Relaxed structures from a DFT study of the reaction H* + Cl* → HCl(g) (recombinative desorption) at neighbouring atoms of two dimers in one row (Ge-H and Sn-Cl) on otherwise clean Ge(001)-2×1

They can include metastable forms and reference structures, such as a clean host or a free molecule. Learned potentials proposed many of the starting structures, and made any amorphous part.

A slab (ClGe111H33Sn), relaxed in r2SCAN+rVV10 with the first 64 atoms held:
146
Lattice="16.001 0 0 0 16.001 0 0 0 25" pbc="T T F"
H 2 0.829 6
H 6 0.829 6
H 10.001 0.829 6
H 14.001 0.829 6
H 2 3.171 6
H 6 3.171 6
H 10.001 3.171 6
H 14.001 3.171 6
H 2 4.829 6
H 6 4.829 6
H 10.001 4.829 6
H 14.001 4.829 6
H 2 7.171 6
H 6 7.171 6
H 10.001 7.171 6
H 14.001 7.171 6
H 2 8.83 6
H 6 8.83 6
H 10.001 8.83 6
H 14.001 8.83 6
H 2 11.172 6
H 6 11.172 6
H 10.001 11.172 6
H 14.001 11.172 6
H 2 12.83 6
H 6 12.83 6
H 10.001 12.83 6
H 14.001 12.83 6
H 2 15.172 6
H 6 15.172 6
H 10.001 15.172 6
H 14.001 15.172 6
Ge 2 2 7
Ge 6 2 7
Ge 10.001 2 7
Ge 14.001 2 7
Ge 2 6 7
Ge 6 6 7
Ge 10.001 6 7
Ge 14.001 6 7
Ge 2 10.001 7
Ge 6 10.001 7
Ge 10.001 10.001 7
Ge 14.001 10.001 7
Ge 2 14.001 7
Ge 6 14.001 7
Ge 10.001 14.001 7
Ge 14.001 14.001 7
Ge 0 2 8.414
Ge 4 2 8.414
Ge 8.001 2 8.414
Ge 12.001 2 8.414
Ge 0 6 8.414
Ge 4 6 8.414
Ge 8.001 6 8.414
Ge 12.001 6 8.414
Ge 0 10.001 8.414
Ge 4 10.001 8.414
Ge 8.001 10.001 8.414
Ge 12.001 10.001 8.414
Ge 0 14.001 8.414
Ge 4 14.001 8.414
Ge 8.001 14.001 8.414
Ge 12.001 14.001 8.414
Ge 4.056 0.004 9.818
Ge 7.994 0.003 9.83
Ge 12.056 0.001 9.83
Ge 15.979 0.001 9.829
Ge 4.016 3.999 9.822
Ge 7.938 4.001 9.822
Ge 12.02 3.996 9.817
Ge 15.949 3.998 9.814
Ge 4.053 7.999 9.819
Ge 7.971 8.002 9.819
Ge 12.045 8.002 9.824
Ge 15.983 8.003 9.823
Ge 4.019 12.002 9.827
Ge 7.966 11.991 9.838
Ge 12.028 11.997 9.829
Ge 15.946 12.004 9.819
Ge 2.029 -0.001 11.143
Ge 1.972 3.999 11.143
Ge 9.979 3.976 11.134
Ge 2.025 8.003 11.145
Ge 10.008 8.002 11.144
Ge 1.972 12.005 11.145
Ge 10.005 11.987 11.18
Ge 10.032 15.97 11.169
Ge 6.022 0.014 11.313
Ge 5.969 4.004 11.329
Ge 13.984 3.985 11.308
Ge 6.014 7.997 11.324
Ge 14.016 8.018 11.318
Ge 5.984 12.006 11.325
Ge 13.989 12.029 11.328
Ge 14.021 15.99 11.338
Ge 1.999 2 12.532
Ge 1.997 6 12.529
Ge 9.929 5.986 12.49
Ge 1.996 10.003 12.534
Ge 1.997 14.003 12.539
Ge 9.994 1.99 12.55
Ge 9.961 9.962 12.58
Ge 10.051 13.981 12.564
Ge 14.043 5.997 12.738
Ge 5.993 2.005 12.789
Ge 14.008 2.002 12.787
Ge 5.991 5.998 12.792
Ge 5.966 10.004 12.774
Ge 14.01 10.016 12.774
Ge 5.979 14.021 12.767
Ge 13.957 14.013 12.827
Ge 11.936 6.003 14.026
Ge 3.909 1.875 14.13
Ge 11.927 1.863 14.139
Ge 0.089 2.128 14.128
Ge 8.068 2.174 14.146
Ge 0.091 5.872 14.13
Ge 8.088 5.875 14.104
Ge 3.905 6.137 14.126
Ge 3.899 9.88 14.131
Ge 8.035 10.006 14.108
Ge 0.082 10.147 14.126
Ge 11.955 10.262 14.139
Ge 0.071 13.874 14.12
Ge 8.071 14.049 14.075
Ge 3.912 14.141 14.134
Ge 11.879 13.999 14.188
Ge 9.047 0.095 14.912
Ge 3.01 4.006 14.914
Ge 10.929 3.956 14.922
Ge 0.975 8.013 14.908
Ge 11.113 8.115 14.901
Ge 3.013 12.014 14.923
Ge 0.986 15.995 14.913
Ge 8.637 7.952 15.261
Sn 8.967 12.034 15.53
Ge 3.377 0.008 15.749
Ge 0.618 3.998 15.745
Ge 8.554 4.043 15.749
Ge 3.365 8.006 15.743
Ge 0.615 12.015 15.745
Ge 11.416 15.973 15.717
Ge 11.691 12.092 15.837
H 8.377 7.953 16.775
Cl 7.737 12.028 17.572

A slab (ClGe111H35Sn), relaxed in r2SCAN+rVV10 with the first 64 atoms held:
148
Lattice="16.001 0 0 0 16.001 0 0 0 25" pbc="T T F"
H 2 0.829 6
H 6 0.829 6
H 10.001 0.829 6
H 14.001 0.829 6
H 2 3.171 6
H 6 3.171 6
H 10.001 3.171 6
H 14.001 3.171 6
H 2 4.829 6
H 6 4.829 6
H 10.001 4.829 6
H 14.001 4.829 6
H 2 7.171 6
H 6 7.171 6
H 10.001 7.171 6
H 14.001 7.171 6
H 2 8.83 6
H 6 8.83 6
H 10.001 8.83 6
H 14.001 8.83 6
H 2 11.172 6
H 6 11.172 6
H 10.001 11.172 6
H 14.001 11.172 6
H 2 12.83 6
H 6 12.83 6
H 10.001 12.83 6
H 14.001 12.83 6
H 2 15.172 6
H 6 15.172 6
H 10.001 15.172 6
H 14.001 15.172 6
Ge 2 2 7
Ge 6 2 7
Ge 10.001 2 7
Ge 14.001 2 7
Ge 2 6 7
Ge 6 6 7
Ge 10.001 6 7
Ge 14.001 6 7
Ge 2 10.001 7
Ge 6 10.001 7
Ge 10.001 10.001 7
Ge 14.001 10.001 7
Ge 2 14.001 7
Ge 6 14.001 7
Ge 10.001 14.001 7
Ge 14.001 14.001 7
Ge 0 2 8.414
Ge 4 2 8.414
Ge 8.001 2 8.414
Ge 12.001 2 8.414
Ge 0 6 8.414
Ge 4 6 8.414
Ge 8.001 6 8.414
Ge 12.001 6 8.414
Ge 0 10.001 8.414
Ge 4 10.001 8.414
Ge 8.001 10.001 8.414
Ge 12.001 10.001 8.414
Ge 0 14.001 8.414
Ge 4 14.001 8.414
Ge 8.001 14.001 8.414
Ge 12.001 14.001 8.414
Ge 4.015 0.002 9.823
Ge 7.947 0 9.828
Ge 12.014 0.002 9.822
Ge 15.945 0.002 9.819
Ge 4.058 3.999 9.82
Ge 7.988 3.997 9.821
Ge 12.062 3.998 9.823
Ge 15.983 4.001 9.827
Ge 4.011 7.998 9.821
Ge 7.958 8.002 9.825
Ge 12.021 7.999 9.819
Ge 15.943 7.998 9.82
Ge 4.062 12.002 9.827
Ge 7.98 12.003 9.823
Ge 12.041 12.001 9.832
Ge 15.982 12.001 9.827
Ge 1.971 0.001 11.144
Ge 2.03 4.003 11.144
Ge 10.029 4.002 11.142
Ge 1.969 8.001 11.147
Ge 2.029 12.003 11.146
Ge 9.99 8.011 11.152
Ge 10.007 11.999 11.163
Ge 9.98 15.991 11.156
Ge 5.971 0.003 11.325
Ge 13.978 0.011 11.314
Ge 6.026 3.993 11.318
Ge 14.025 4.007 11.335
Ge 5.976 7.995 11.309
Ge 13.979 7.989 11.321
Ge 6.031 12.007 11.337
Ge 14.016 11.995 11.326
Ge 2.002 2.003 12.531
Ge 10.005 2.001 12.537
Ge 2.002 6.001 12.537
Ge 10.043 5.996 12.51
Ge 2 10.003 12.535
Ge 9.998 10.004 12.537
Ge 2 14.003 12.537
Ge 9.961 14.003 12.548
Ge 5.998 2.003 12.791
Ge 14.007 2.001 12.789
Ge 5.986 5.995 12.767
Ge 13.987 6 12.803
Ge 5.978 9.981 12.772
Ge 14.009 9.988 12.778
Ge 5.998 14.019 12.796
Ge 14.021 14.013 12.763
Ge 0.091 1.87 14.127
Ge 8.086 1.879 14.132
Ge 3.911 2.128 14.128
Ge 11.924 2.146 14.135
Ge 3.915 5.867 14.134
Ge 11.883 5.905 14.119
Ge 8.1 6 14.055
Ge 0.083 6.129 14.126
Ge 0.086 9.866 14.129
Ge 8.078 9.896 14.06
Ge 11.905 9.987 14.075
Ge 3.909 10.128 14.132
Ge 3.914 13.87 14.131
Ge 11.928 13.986 14.079
Ge 0.087 14.131 14.131
Ge 8.08 14.214 14.122
Ge 10.966 0.058 14.95
Ge 0.987 4.002 14.914
Ge 9.053 3.953 14.93
Ge 3.013 7.997 14.918
Ge 0.985 11.997 14.912
Ge 3.012 15.998 14.917
Ge 8.796 7.951 15.34
Ge 11.29 7.964 15.319
Sn 8.712 12.031 15.427
Ge 11.385 11.988 15.389
Ge 0.621 0.001 15.745
Ge 3.379 3.995 15.746
Ge 11.434 4.026 15.743
Ge 0.622 7.995 15.744
Ge 8.575 0.041 15.766
Ge 3.379 12.001 15.75
H 8.222 7.941 16.764
H 11.785 7.996 16.775
H 12.051 12.013 16.772
Cl 7.914 11.941 17.657

A slab (ClGe111H33Sn), relaxed in r2SCAN+rVV10 with the first 64 atoms held:
146
Lattice="16.001 0 0 0 16.001 0 0 0 25" pbc="T T F"
H 2 0.829 6
H 6 0.829 6
H 10.001 0.829 6
H 14.001 0.829 6
H 2 3.171 6
H 6 3.171 6
H 10.001 3.171 6
H 14.001 3.171 6
H 2 4.829 6
H 6 4.829 6
H 10.001 4.829 6
H 14.001 4.829 6
H 2 7.171 6
H 6 7.171 6
H 10.001 7.171 6
H 14.001 7.171 6
H 2 8.83 6
H 6 8.83 6
H 10.001 8.83 6
H 14.001 8.83 6
H 2 11.172 6
H 6 11.172 6
H 10.001 11.172 6
H 14.001 11.172 6
H 2 12.83 6
H 6 12.83 6
H 10.001 12.83 6
H 14.001 12.83 6
H 2 15.172 6
H 6 15.172 6
H 10.001 15.172 6
H 14.001 15.172 6
Ge 2 2 7
Ge 6 2 7
Ge 10.001 2 7
Ge 14.001 2 7
Ge 2 6 7
Ge 6 6 7
Ge 10.001 6 7
Ge 14.001 6 7
Ge 2 10.001 7
Ge 6 10.001 7
Ge 10.001 10.001 7
Ge 14.001 10.001 7
Ge 2 14.001 7
Ge 6 14.001 7
Ge 10.001 14.001 7
Ge 14.001 14.001 7
Ge 0 2 8.414
Ge 4 2 8.414
Ge 8.001 2 8.414
Ge 12.001 2 8.414
Ge 0 6 8.414
Ge 4 6 8.414
Ge 8.001 6 8.414
Ge 12.001 6 8.414
Ge 0 10.001 8.414
Ge 4 10.001 8.414
Ge 8.001 10.001 8.414
Ge 12.001 10.001 8.414
Ge 0 14.001 8.414
Ge 4 14.001 8.414
Ge 8.001 14.001 8.414
Ge 12.001 14.001 8.414
Ge 4.013 -0.001 9.826
Ge 7.945 -0.001 9.832
Ge 12.013 0.004 9.825
Ge 15.939 0 9.823
Ge 4.054 3.998 9.816
Ge 7.982 4.002 9.822
Ge 12.066 4 9.82
Ge 15.988 3.999 9.821
Ge 4.01 8 9.821
Ge 7.946 8.003 9.823
Ge 12.024 7.999 9.818
Ge 15.943 8.001 9.82
Ge 4.065 12.003 9.824
Ge 7.991 11.999 9.834
Ge 12.054 12 9.833
Ge 15.989 12.002 9.824
Ge 2.028 3.998 11.143
Ge 10.032 3.995 11.136
Ge 1.968 8.002 11.147
Ge 9.986 8.02 11.138
Ge 2.034 12.004 11.145
Ge 1.967 15.997 11.146
Ge 10.031 12.015 11.179
Ge 9.979 15.992 11.159
Ge 13.971 0 11.323
Ge 6.016 3.985 11.314
Ge 14.033 3.991 11.322
Ge 5.97 8.002 11.317
Ge 13.977 8.002 11.322
Ge 6.028 12.012 11.334
Ge 14.031 12.011 11.324
Ge 5.97 15.993 11.331
Ge 1.996 1.999 12.531
Ge 10.005 2.01 12.535
Ge 1.996 5.999 12.531
Ge 9.998 6.01 12.501
Ge 1.996 10.003 12.535
Ge 1.997 14 12.543
Ge 9.968 9.989 12.554
Ge 9.964 14.016 12.575
Ge 5.988 1.997 12.787
Ge 13.998 1.996 12.789
Ge 5.956 5.989 12.755
Ge 14.015 5.994 12.769
Ge 5.967 9.998 12.776
Ge 14.003 10.005 12.775
Ge 6.005 14.007 12.812
Ge 13.981 14.01 12.79
Ge 8.073 1.846 14.122
Ge 0.083 1.865 14.126
Ge 3.904 2.124 14.129
Ge 11.911 2.106 14.129
Ge 11.922 5.843 14.087
Ge 3.898 5.868 14.134
Ge 8.054 5.971 14.051
Ge 0.085 6.126 14.126
Ge 0.08 9.877 14.122
Ge 8.05 9.98 14.087
Ge 3.901 10.138 14.138
Ge 11.929 10.193 14.12
Ge 3.912 13.866 14.137
Ge 11.909 13.86 14.148
Ge 0.071 14.13 14.125
Ge 8.086 14.155 14.143
Ge 9.015 3.924 14.925
Ge 0.981 3.994 14.914
Ge 3.006 8.005 14.914
Ge 11.202 8.014 14.902
Ge 0.979 12.006 14.914
Ge 3.007 15.993 14.917
Ge 10.986 15.984 14.919
Ge 8.729 7.965 15.272
Sn 8.901 12.038 15.491
Ge 8.601 0.015 15.746
Ge 3.372 3.994 15.747
Ge 11.407 3.995 15.74
Ge 0.612 8.003 15.736
Ge 0.615 15.997 15.742
Ge 3.372 12.004 15.762
Ge 11.63 12.009 15.843
H 8.389 7.932 16.768
Cl 7.755 11.94 17.58
